Relaxed point defects in Al4C2SeS (I-4)

Each is one defect in a periodic cell, named by the atoms that it adds and removes. Nearby atoms may have rearranged, and its site needn't be the most stable one. Unless it was free, the lattice is the bulk crystal's, which may come from another functional.

Ag in place of one Al atom (AgAl31C16S8Se8, charge -2), loosely relaxed in r2SCAN:
64
Lattice="-10.1978 0 0 0 -10.1978 0 -5.0989 -5.0989 9.7406" pbc="T T T"
Se -2.567 -2.57 0.002
Al -4.218 -8.954 1.236
Al -5.946 -6.36 1.199
Al -4.224 -3.854 1.235
Al -9.33 -3.846 1.234
Al -0.816 -1.214 1.229
Ag -9.569 -8.975 1.275
Al -0.846 -6.338 1.251
Al -5.939 -1.246 1.271
S -2.546 -10.193 2.45
C -5.083 -7.647 2.426
S -7.621 -5.087 2.436
S -2.578 -5.066 2.434
C -5.074 -2.569 2.437
C -10.179 -2.543 2.435
S -7.519 -10.284 2.486
C -10.322 -7.428 2.621
Al -8.85 -11.865 3.604
Al -3.786 -11.886 3.622
Al -6.407 -8.542 3.588
Al -3.795 -6.78 3.629
Al -11.485 -3.401 3.621
Al -6.388 -3.407 3.625
Al -11.515 -8.455 3.668
Al -8.9 -6.757 3.66
C -12.733 -12.741 4.871
Se -10.187 -10.195 4.857
Se -5.075 -10.209 4.872
C -7.629 -7.661 4.853
C -2.588 -7.638 4.909
Se -5.096 -5.096 4.883
Se -10.203 -5.048 4.901
C -7.634 -2.554 4.873
Al -11.864 -11.493 6.111
Al -6.764 -11.506 6.103
Al -8.496 -8.906 6.09
Al -3.423 -8.91 6.118
Al -11.878 -6.391 6.105
Al -6.79 -6.415 6.096
Al -8.527 -3.783 6.099
Al -3.395 -3.788 6.118
S -5.088 -12.751 7.303
S -10.172 -12.731 7.305
C -12.736 -10.199 7.3
C -7.634 -10.203 7.293
S -10.191 -7.658 7.289
S -5.106 -7.705 7.258
C -12.721 -5.093 7.3
C -7.693 -5.116 7.253
Al -6.369 -14.496 8.44
Al -14.045 -5.991 8.444
Al -11.455 -14.416 8.531
Al -14.007 -11.083 8.523
Al -8.931 -11.06 8.497
Al -11.435 -9.346 8.497
Al -6.338 -9.334 8.496
Al -8.946 -5.973 8.493
C -5.213 -5.307 9.532
Se -7.632 -12.758 9.722
Se -12.677 -12.713 9.725
C -15.283 -10.195 9.73
C -10.174 -10.191 9.728
Se -12.725 -7.657 9.73
C -10.181 -5.107 9.739

Ag in place of one Al atom (AgAl31C16S8Se8, atomic moments summing to 1.2 μB), loosely relaxed in r2SCAN:
64
Lattice="-10.1978 0 0 0 -10.1978 0 -5.0989 -5.0989 9.7406" pbc="T T T"
C -5.088 -0.005 0.002
Al -4.231 -8.949 1.232
Al -5.945 -6.35 1.227
Al -0.895 -6.286 1.211
Al -4.224 -3.853 1.241
Al -9.323 -3.846 1.231
Ag -9.431 -8.979 1.286
Al -5.934 -1.253 1.263
Al -0.857 -1.263 1.276
S -2.53 -10.19 2.439
C -5.087 -7.651 2.427
S -7.625 -5.089 2.433
S -2.562 -5.081 2.438
C -10.174 -2.558 2.444
C -5.071 -2.566 2.439
S -7.538 -10.298 2.503
C -10.334 -7.436 2.589
Al -8.855 -11.892 3.625
Al -3.788 -11.894 3.635
Al -6.388 -8.542 3.608
Al -3.804 -6.781 3.631
Al -11.488 -3.404 3.628
Al -6.379 -3.408 3.635
Al -11.536 -8.521 3.683
Al -8.855 -6.735 3.66
C -12.731 -12.746 4.872
Se -10.186 -10.2 4.853
Se -5.075 -10.206 4.878
C -7.626 -7.665 4.853
C -2.575 -7.632 4.897
Se -10.209 -5.089 4.871
Se -5.089 -5.096 4.88
C -7.633 -2.565 4.881
Al -11.872 -11.498 6.112
Al -6.775 -11.502 6.101
Al -8.501 -8.902 6.093
Al -3.411 -8.908 6.113
Al -11.871 -6.4 6.114
Al -6.784 -6.406 6.086
Al -8.523 -3.798 6.094
Al -3.394 -3.794 6.11
S -10.192 -12.749 7.305
S -5.084 -12.747 7.305
C -12.733 -10.195 7.298
C -7.641 -10.2 7.291
S -10.187 -7.655 7.294
S -5.108 -7.672 7.274
C -12.726 -5.093 7.302
C -7.683 -5.121 7.262
Al -6.385 -14.418 8.405
Al -14.025 -6.026 8.422
Al -11.45 -14.431 8.524
Al -14.029 -11.051 8.5
Al -8.94 -11.06 8.484
Al -11.435 -9.339 8.493
Al -6.347 -9.332 8.486
Al -8.955 -5.966 8.492
C -5.223 -5.273 9.559
Se -7.633 -12.753 9.725
Se -12.725 -12.701 9.72
C -10.177 -10.193 9.729
C -5.09 -10.177 9.721
Se -12.73 -7.651 9.738
Se -7.641 -7.644 9.733

Ag in place of one Al atom (AgAl31C16S8Se8, charge +2, atomic moments summing to 1 μB), loosely relaxed in r2SCAN:
64
Lattice="-10.1978 0 0 0 -10.1978 0 -5.0989 -5.0989 9.7406" pbc="T T T"
Se -7.624 -2.582 0.041
Se -2.448 -2.484 0.018
Ag -8.888 -9.649 0.754
C -0.773 -9.328 0.83
Al -1.02 -6.394 0.991
Al -4.31 -8.951 1.232
Al -5.888 -6.346 1.183
Al -4.175 -3.857 1.234
Al -9.406 -3.825 1.217
Al -5.887 -1.29 1.28
Al -0.986 -1.145 1.492
C -10.856 -8.287 1.717
C -5.087 -7.625 2.437
S -7.616 -5.061 2.364
S -2.471 -5.141 2.416
C -5.06 -2.629 2.447
S -2.79 -10.304 2.545
C -10.181 -2.516 2.461
S -7.422 -10.336 2.592
Al -11.656 -8.704 3.568
Al -6.321 -8.54 3.642
Al -3.774 -6.778 3.611
Al -11.5 -3.396 3.619
Al -3.861 -11.969 3.711
Al -8.827 -11.905 3.656
Al -6.357 -3.42 3.655
Al -8.448 -6.416 3.901
Se -10.15 -10.154 4.793
C -12.706 -7.663 4.818
Se -10.153 -5.125 4.816
C -7.502 -7.644 4.942
Se -5.053 -5.109 4.889
C -12.729 -2.572 4.882
C -7.601 -2.584 4.904
Se -5.07 -10.206 4.952
Al -11.792 -6.457 6.045
Al -11.861 -11.496 6.082
Al -6.774 -11.494 6.127
Al -8.492 -8.864 6.103
Al -3.351 -8.916 6.079
Al -3.371 -3.815 6.113
Al -6.656 -6.374 6.221
Al -8.453 -3.783 6.162
S -10.182 -12.735 7.218
C -12.609 -5.11 7.215
C -12.699 -10.187 7.283
C -7.64 -10.16 7.277
S -10.149 -7.636 7.293
S -5.023 -7.646 7.333
S -5.068 -12.777 7.372
C -7.594 -5.095 7.374
Al -13.796 -6.105 8.333
Al -9.027 -10.964 8.391
Al -11.39 -14.41 8.482
Al -13.985 -11.061 8.489
Al -11.435 -9.311 8.486
Al -6.344 -9.336 8.488
Al -8.928 -5.966 8.531
Al -6.476 -14.235 8.583
Se -7.925 -12.62 9.619
Se -12.633 -12.687 9.681
C -5.084 -10.213 9.711
C -10.179 -10.13 9.717
C -10.198 -5.129 9.738

Ag in place of one Al atom (AgAl31C16S8Se8, charge -1, atomic moments summing to 0.6 μB), loosely relaxed in r2SCAN:
64
Lattice="-10.1978 0 0 0 -10.1978 0 -5.0989 -5.0989 9.7406" pbc="T T T"
C -10.196 -5.099 0
Se -7.641 -2.55 0.009
Se -2.555 -2.561 0.013
C -5.086 -0.017 0.009
Al -4.235 -8.959 1.245
Al -5.945 -6.359 1.215
Al -0.889 -6.329 1.236
Al -9.343 -3.851 1.246
Al -4.221 -3.862 1.25
Al -5.926 -1.268 1.272
Al -0.857 -1.221 1.289
Ag -9.373 -9.016 1.373
C -5.09 -7.654 2.437
S -7.641 -5.105 2.438
S -2.577 -5.08 2.447
S -7.496 -10.328 2.522
S -2.557 -10.199 2.467
C -10.189 -2.55 2.454
C -5.074 -2.582 2.452
C -10.371 -7.486 2.578
Al -8.862 -11.889 3.633
Al -3.797 -11.9 3.647
Al -6.395 -8.547 3.614
Al -8.907 -6.789 3.64
Al -3.808 -6.785 3.644
Al -11.497 -3.41 3.637
Al -6.392 -3.421 3.636
Al -11.556 -8.493 3.689
C -12.739 -12.749 4.888
Se -10.199 -10.199 4.867
Se -5.078 -10.209 4.899
C -7.643 -7.672 4.853
C -2.601 -7.641 4.925
Se -10.218 -5.091 4.883
Se -5.1 -5.104 4.893
C -7.638 -2.572 4.886
Al -11.877 -11.496 6.126
Al -6.777 -11.513 6.114
Al -8.507 -8.912 6.099
Al -3.431 -8.902 6.147
Al -11.89 -6.4 6.124
Al -6.799 -6.416 6.094
Al -8.534 -3.807 6.097
Al -3.403 -3.796 6.128
S -5.095 -12.76 7.322
S -10.178 -12.749 7.297
C -12.743 -10.197 7.316
C -7.641 -10.204 7.301
S -10.197 -7.66 7.301
S -5.121 -7.665 7.305
C -12.728 -5.091 7.318
C -7.696 -5.128 7.266
Al -6.405 -14.449 8.44
Al -11.44 -14.42 8.529
Al -14.021 -11.075 8.529
Al -8.946 -11.061 8.493
Al -11.443 -9.343 8.509
Al -6.349 -9.338 8.506
Al -14.036 -5.976 8.472
Al -8.954 -5.982 8.502
C -5.243 -5.255 9.592
Se -7.653 -12.758 9.73
Se -12.667 -12.707 9.705
C -10.177 -10.191 9.737

Ag in place of one Al atom (AgAl31C16S8Se8, charge +1, atomic moments summing to 0.6 μB), loosely relaxed in r2SCAN:
64
Lattice="-10.1978 0 0 0 -10.1978 0 -5.0989 -5.0989 9.7406" pbc="T T T"
Se -7.635 -2.549 0.002
C -5.082 -0.01 0
Al -4.239 -8.952 1.232
Al -5.93 -6.338 1.243
Al -0.924 -6.267 1.183
Al -4.217 -3.858 1.246
Al -9.334 -3.841 1.224
Al -5.913 -1.272 1.25
Ag -9.337 -8.977 1.342
Al -0.876 -1.261 1.31
S -2.546 -10.196 2.441
C -5.084 -7.652 2.428
S -7.638 -5.098 2.421
S -2.562 -5.085 2.437
C -10.179 -2.562 2.447
C -5.068 -2.577 2.441
S -7.517 -10.328 2.493
C -10.361 -7.48 2.522
Al -8.86 -11.905 3.628
Al -3.793 -11.903 3.643
Al -6.371 -8.543 3.615
Al -8.842 -6.752 3.632
Al -3.805 -6.779 3.63
Al -11.494 -3.408 3.626
Al -6.378 -3.414 3.636
Al -11.557 -8.552 3.679
Se -10.183 -10.2 4.847
C -7.628 -7.67 4.843
Se -10.22 -5.12 4.847
Se -5.076 -10.206 4.89
C -2.574 -7.631 4.896
Se -5.089 -5.1 4.876
C -12.732 -2.553 4.873
C -7.634 -2.571 4.88
Al -11.874 -11.499 6.107
Al -6.779 -11.503 6.101
Al -8.507 -8.899 6.09
Al -3.41 -8.906 6.119
Al -11.875 -6.404 6.123
Al -6.78 -6.404 6.079
Al -8.517 -3.809 6.087
Al -3.4 -3.795 6.108
S -10.2 -12.758 7.295
S -5.085 -12.747 7.305
C -12.731 -10.196 7.297
C -7.643 -10.194 7.285
S -10.187 -7.652 7.295
S -5.106 -7.634 7.299
C -12.728 -5.084 7.309
C -7.675 -5.123 7.266
Al -6.395 -14.383 8.412
Al -11.432 -14.437 8.517
Al -8.942 -11.057 8.472
Al -14.043 -11.039 8.49
Al -11.437 -9.333 8.488
Al -6.35 -9.323 8.479
Al -14.009 -5.998 8.459
Al -8.95 -5.969 8.492
C -5.229 -5.203 9.631
Se -12.719 -12.68 9.716
Se -7.649 -12.749 9.725
C -10.176 -10.19 9.722
C -5.096 -10.169 9.712
Se -7.637 -7.641 9.734
